Relaxed surfaces of MnBSi (I4mm)

Miller indices refer to the conventional cell with roughly a = 2.8 Å, c = 6.8 Å. A slab's termination, or an adsorbate's site, needn't be the most stable one. Unless it was free, the lattice is the bulk crystal's, which may come from another functional.

A (110) slab (8 B, 8 Mn and 8 Si atoms), relaxed in r2SCAN:
24
Lattice="3.9065 0 0 -1.9532 3.5396 0 0 0 27.9526" pbc="T T F"
Si 1.953 1.292 7.14
Mn 0 0.022 7.203
B 0 2.461 7.209
Si 0 1.289 9.106
B 1.953 2.551 9.053
Mn 0 3.527 9.103
Si 1.953 1.303 11.043
B 0 2.539 11.044
Mn 0 0.003 11.053
Mn 1.953 0.002 13.001
Si 0 1.302 12.997
B 1.953 2.54 13.003
B 0 2.54 14.95
Mn 0 0.002 14.951
Si 1.953 1.302 14.956
Mn 1.953 0.003 16.9
Si 0 1.303 16.909
B 1.953 2.539 16.909
Si 1.953 1.289 18.846
Mn 1.953 3.527 18.849
B 0 2.551 18.9
Mn 1.953 0.022 20.749
B 1.953 2.461 20.744
Si 0 1.292 20.812

A (001) slab (4 B, 4 Mn and 4 Si atoms), relaxed in r2SCAN with the first 4 atoms held:
12
Lattice="2.7623 0 0 0 2.7623 0 0 0 27.1954" pbc="T T F"
Mn 0 0 11.678
Si 1.381 1.381 12.976
B 0 0 14.219
Mn 1.381 1.381 15.217
B 0 0 7.337
Mn 1.381 1.381 8.098
Si 0 0 9.459
B 1.381 1.381 10.686
Si 0 0 16.547
B 1.381 1.381 17.873
Mn 0 0 18.762
Si 1.381 1.381 20.21

A (101) slab (6 B, 6 Mn and 6 Si atoms), relaxed in r2SCAN with the first 8 atoms held:
18
Lattice="2.7623 0 0 -1.3811 3.7995 0 0 0 28.8851" pbc="T T F"
B 0 0.354 11.452
Si 0 2.494 12.287
Mn 1.381 0.782 13.101
B 1.381 3.15 14.025
Si 0 1.49 14.86
Mn 0 3.577 15.675
B 1.381 2.145 16.598
Si 0 0.485 17.433
Si 1.381 0.652 7.23
Mn 1.381 2.785 8.009
B 0 1.372 8.825
Si 0 3.498 9.718
Mn 1.381 1.783 10.547
Mn 0 2.573 18.236
B 1.381 1.16 19.228
Si 1.381 3.279 19.985
Mn 0 1.631 20.802
B 1.381 0.239 21.288
